Relaxed surfaces of MoC (P-6m2)

Miller indices refer to the conventional cell with roughly a = 2.9 Å, c = 2.8 Å. A slab's termination, or an adsorbate's site, needn't be the most stable one. Unless it was free, the lattice is the bulk crystal's, which may come from another functional.

A (11-20) slab (6 C and 6 Mo atoms), relaxed in r2SCAN:
12
Lattice="2.8174 0 0 0 5.0425 0 0 0 21.8582" pbc="T T F"
Mo 0 4.944 7.384
C 1.409 3.494 7.463
C 1.409 0.845 8.745
Mo 0 2.509 8.751
C 1.409 3.349 10.205
Mo 0 5.028 10.209
Mo 0 2.507 11.65
C 1.409 0.828 11.654
C 1.409 3.366 13.113
Mo 0 5.031 13.107
C 1.409 0.972 14.395
Mo 0 2.423 14.474

A (11-20) slab with H2O added as an adsorbate (24 C, 2 H, 24 Mo and 1 O atoms), relaxed in r2SCAN with the first 24 atoms held:
51
Lattice="5.6348 5.0425 0 -5.6348 5.0425 0 0 0 21.8582" pbc="T T F"
Mo -2.817 4.944 6.134
Mo 0 4.944 6.134
Mo 2.817 4.944 6.134
Mo 0 9.987 6.134
C -1.409 3.494 6.213
C 1.409 3.494 6.213
C -1.409 8.536 6.213
C 1.409 8.536 6.213
Mo 0 2.509 7.501
C -4.226 5.888 7.495
C -1.409 5.888 7.495
C 1.409 5.888 7.495
C 4.226 5.888 7.495
Mo -2.817 7.552 7.501
Mo 0 7.552 7.501
Mo 2.817 7.552 7.501
C -1.409 3.349 8.955
C 1.409 3.349 8.955
Mo -2.817 5.028 8.959
Mo 0 5.028 8.959
Mo 2.817 5.028 8.959
C -1.409 8.392 8.955
C 1.409 8.392 8.955
Mo 0 10.071 8.959
Mo 0 2.508 10.4
C -4.226 5.87 10.405
C -1.41 5.869 10.402
C 1.409 5.87 10.409
C 4.227 5.869 10.402
Mo 0.001 7.549 10.401
Mo 2.817 7.549 10.401
Mo -2.818 7.55 10.4
C -1.421 3.359 11.858
C 1.409 3.363 11.863
Mo -2.81 5.03 11.856
Mo -0.001 5.034 11.86
Mo 2.819 5.034 11.86
C -1.396 8.401 11.858
C 1.409 8.413 11.855
Mo -0.007 10.073 11.856
C -1.404 6.024 13.144
C 1.409 6.01 13.147
C 4.221 6.024 13.144
Mo 0.002 2.429 13.225
C -4.226 6.006 13.179
Mo -2.819 7.472 13.225
Mo -0.001 7.483 13.236
Mo 2.819 7.482 13.235
H -4.228 4.647 14.383
O 1.406 8.732 14.728
H 1.402 8.732 15.69

A (11-20) slab with NH3 added as an adsorbate (24 C, 3 H, 24 Mo and 1 N atoms), relaxed in r2SCAN with the first 24 atoms held:
52
Lattice="5.6348 5.0425 0 -5.6348 5.0425 0 0 0 21.8582" pbc="T T F"
Mo -2.817 4.944 6.134
Mo 0 4.944 6.134
Mo 2.817 4.944 6.134
Mo 0 9.987 6.134
C -1.409 3.494 6.213
C 1.409 3.494 6.213
C -1.409 8.536 6.213
C 1.409 8.536 6.213
Mo 0 2.509 7.501
C -4.226 5.888 7.495
C -1.409 5.888 7.495
C 1.409 5.888 7.495
C 4.226 5.888 7.495
Mo -2.817 7.552 7.501
Mo 0 7.552 7.501
Mo 2.817 7.552 7.501
C -1.409 3.349 8.955
C 1.409 3.349 8.955
Mo -2.817 5.028 8.959
Mo 0 5.028 8.959
Mo 2.817 5.028 8.959
C -1.409 8.392 8.955
C 1.409 8.392 8.955
Mo 0 10.071 8.959
Mo 0 2.508 10.402
C -4.227 5.87 10.407
C -1.41 5.87 10.403
C 1.41 5.87 10.402
C 4.227 5.87 10.407
Mo -2.818 7.549 10.4
Mo 0 7.549 10.397
Mo 2.818 7.549 10.4
Mo 0 5.025 11.849
C -1.398 3.367 11.867
C 1.398 3.366 11.867
Mo -2.824 5.033 11.862
Mo 2.824 5.033 11.861
C -1.41 8.407 11.858
C 1.41 8.407 11.858
Mo 0 10.07 11.861
C -4.237 6.033 13.146
C -1.408 6.01 13.146
C 1.408 6.01 13.145
C 4.238 6.033 13.145
Mo -2.798 7.469 13.216
Mo 0 7.465 13.217
Mo 2.798 7.468 13.215
Mo 0 2.45 13.271
H -0.799 4.531 14.982
H 0.811 4.508 15.005
N -0.003 3.897 15.057
H -0.02 3.449 15.967

A (11-20) slab with NH3 added as an adsorbate (24 C, 3 H, 24 Mo and 1 N atoms), relaxed in r2SCAN with the first 24 atoms held:
52
Lattice="5.6348 5.0425 0 -5.6348 5.0425 0 0 0 21.8582" pbc="T T F"
Mo -2.817 4.944 6.134
Mo 0 4.944 6.134
Mo 2.817 4.944 6.134
Mo 0 9.987 6.134
C -1.409 3.494 6.213
C 1.409 3.494 6.213
C -1.409 8.536 6.213
C 1.409 8.536 6.213
Mo 0 2.509 7.501
C -4.226 5.888 7.495
C -1.409 5.888 7.495
C 1.409 5.888 7.495
C 4.226 5.888 7.495
Mo -2.817 7.552 7.501
Mo 0 7.552 7.501
Mo 2.817 7.552 7.501
C -1.409 3.349 8.955
C 1.409 3.349 8.955
Mo -2.817 5.028 8.959
Mo 0 5.028 8.959
Mo 2.817 5.028 8.959
C -1.409 8.392 8.955
C 1.409 8.392 8.955
Mo 0 10.071 8.959
Mo 0 2.508 10.399
C -4.226 5.871 10.405
C -1.41 5.869 10.403
C 1.409 5.869 10.409
C 4.227 5.869 10.403
Mo 0.001 7.55 10.4
Mo 2.817 7.55 10.4
Mo -2.817 7.55 10.399
C -1.427 3.357 11.859
C 1.409 3.366 11.855
Mo -2.814 5.03 11.862
Mo -0.003 5.03 11.858
Mo 2.82 5.03 11.858
C -1.391 8.4 11.859
C 1.409 8.412 11.857
Mo -0.004 10.072 11.862
C -4.226 6.032 13.148
C -1.41 6.021 13.149
C 1.409 5.994 13.143
C 4.228 6.021 13.149
Mo 0.003 2.431 13.225
Mo -2.82 7.474 13.225
Mo 0.009 7.473 13.232
Mo 2.808 7.473 13.232
H -3.434 4.279 14.939
H 0.617 9.321 14.939
N 1.409 8.674 14.984
H 1.409 8.214 15.887
